Relaxed structures from a DFT study of Pd vacancy in PdAl (P213)

They can include metastable forms and reference structures, such as a clean host or a free molecule. Learned potentials proposed many of the starting structures, and made any amorphous part.

A periodic cell (Al64Pd63), relaxed in r2SCAN:
127
Lattice="9.731 9.731 0 9.731 0 9.731 9.731 -9.731 0" pbc="T T T"
Pd 5.576 -4.145 0.719
Pd 10.444 -4.14 0.722
Pd 15.317 -4.147 0.715
Pd 5.591 0.723 0.713
Pd 10.448 0.718 0.718
Pd 15.313 0.72 0.717
Pd 10.448 5.582 0.719
Al 11.365 8.113 0.734
Al 11.395 -6.537 0.757
Al 6.532 -1.676 0.752
Al 11.408 -1.675 0.754
Al 16.281 -1.669 0.754
Al 6.542 3.191 0.753
Al 11.406 3.19 0.756
Al 16.282 3.187 0.757
Al 17.843 0.734 1.634
Pd 9.032 -6.613 1.714
Pd 13.872 -6.585 1.706
Al 8.048 -4.106 1.673
Al 12.92 -4.108 1.674
Pd 4.131 -1.71 1.707
Pd 9.007 -1.712 1.712
Pd 13.881 -1.715 1.711
Pd 18.753 -1.699 1.707
Al 3.194 0.757 1.664
Al 8.056 0.755 1.677
Al 12.921 0.756 1.675
Pd 9.01 3.148 1.712
Pd 13.877 3.153 1.71
Al 8.056 5.619 1.677
Al 12.91 5.625 1.675
Pd 11.437 -5.59 3.145
Pd 6.575 -0.721 3.15
Pd 11.443 -0.721 3.148
Pd 16.315 -0.714 3.143
Pd 21.177 -0.699 3.118
Pd 16.311 4.152 3.147
Pd 16.306 -5.59 3.152
Al 10.484 -3.188 3.19
Al 15.358 -3.188 3.186
Al 5.623 1.675 3.189
Al 10.487 1.675 3.19
Al 15.356 1.675 3.179
Al 20.219 1.664 3.193
Pd 11.441 4.147 3.153
Al 15.342 6.546 3.19
Al 10.489 6.551 3.187
Pd 12.876 -8.024 4.141
Al 13.836 -5.625 4.105
Pd 8.012 -3.151 4.145
Pd 12.883 -3.155 4.141
Pd 17.748 -3.152 4.143
Al 8.971 -0.759 4.114
Al 13.84 -0.758 4.106
Al 18.716 -0.755 4.093
Pd 8.015 1.711 4.15
Pd 12.884 1.711 4.146
Pd 17.752 1.708 4.131
Al 8.973 4.106 4.109
Al 13.839 4.108 4.107
Al 18.7 4.111 4.105
Al 13.836 8.969 4.111
Pd 12.878 6.58 4.151
Pd 15.314 -9.016 5.586
Al 16.274 -6.544 5.627
Pd 20.181 -4.154 5.586
Pd 10.446 -4.145 5.583
Pd 15.314 -4.148 5.583
Al 11.408 -1.674 5.619
Al 16.274 -1.676 5.616
Al 21.135 -1.682 5.624
Pd 10.45 0.717 5.582
Pd 15.317 0.719 5.576
Pd 20.184 0.713 5.59
Al 11.406 3.179 5.625
Al 16.277 3.19 5.611
Al 21.136 3.189 5.623
Pd 15.314 5.583 5.583
Al 16.279 8.055 5.631
Al 12.917 -4.104 6.542
Al 17.786 -4.114 6.543
Al 17.785 0.752 6.532
Al 22.652 0.753 6.542
Al 12.921 5.611 6.546
Al 17.786 5.631 6.548
Pd 13.872 -6.579 6.575
Pd 18.748 -6.587 6.584
Pd 9.017 -1.705 6.594
Pd 13.874 -1.714 6.578
Pd 18.744 -1.717 6.575
Pd 23.607 -1.719 6.579
Al 8.061 0.755 6.55
Al 12.918 0.758 6.551
Pd 13.882 3.148 6.58
Pd 18.741 3.15 6.574
Pd 16.309 -5.588 8.017
Pd 21.17 -5.599 8.021
Pd 11.438 -0.708 8.032
Pd 16.306 -0.718 8.014
Pd 21.174 -0.723 8.018
Pd 26.056 -0.714 8.025
Al 15.355 1.673 8.048
Pd 16.311 4.146 8.012
Pd 21.173 4.15 8.015
Al 15.347 -3.187 8.055
Al 20.214 -3.199 8.054
Al 10.465 1.635 8.113
Al 20.216 1.677 8.056
Al 25.081 1.678 8.056
Al 15.362 6.548 8.055
Al 20.216 6.551 8.061
Pd 17.763 -8.023 9.022
Al 18.707 -5.637 8.985
Pd 17.745 -3.156 9.012
Pd 22.612 -3.156 9.009
Pd 12.874 -3.147 9.017
Al 18.703 -0.759 8.972
Al 23.576 -0.759 8.971
Al 13.825 -0.746 8.976
Pd 12.849 1.715 9.031
Pd 17.749 1.713 9.007
Pd 22.61 1.713 9.01
Al 13.842 4.106 8.969
Al 18.702 4.115 8.971
Al 23.568 4.11 8.973
Pd 17.756 6.595 9.017
Al 18.763 9.033 9.033
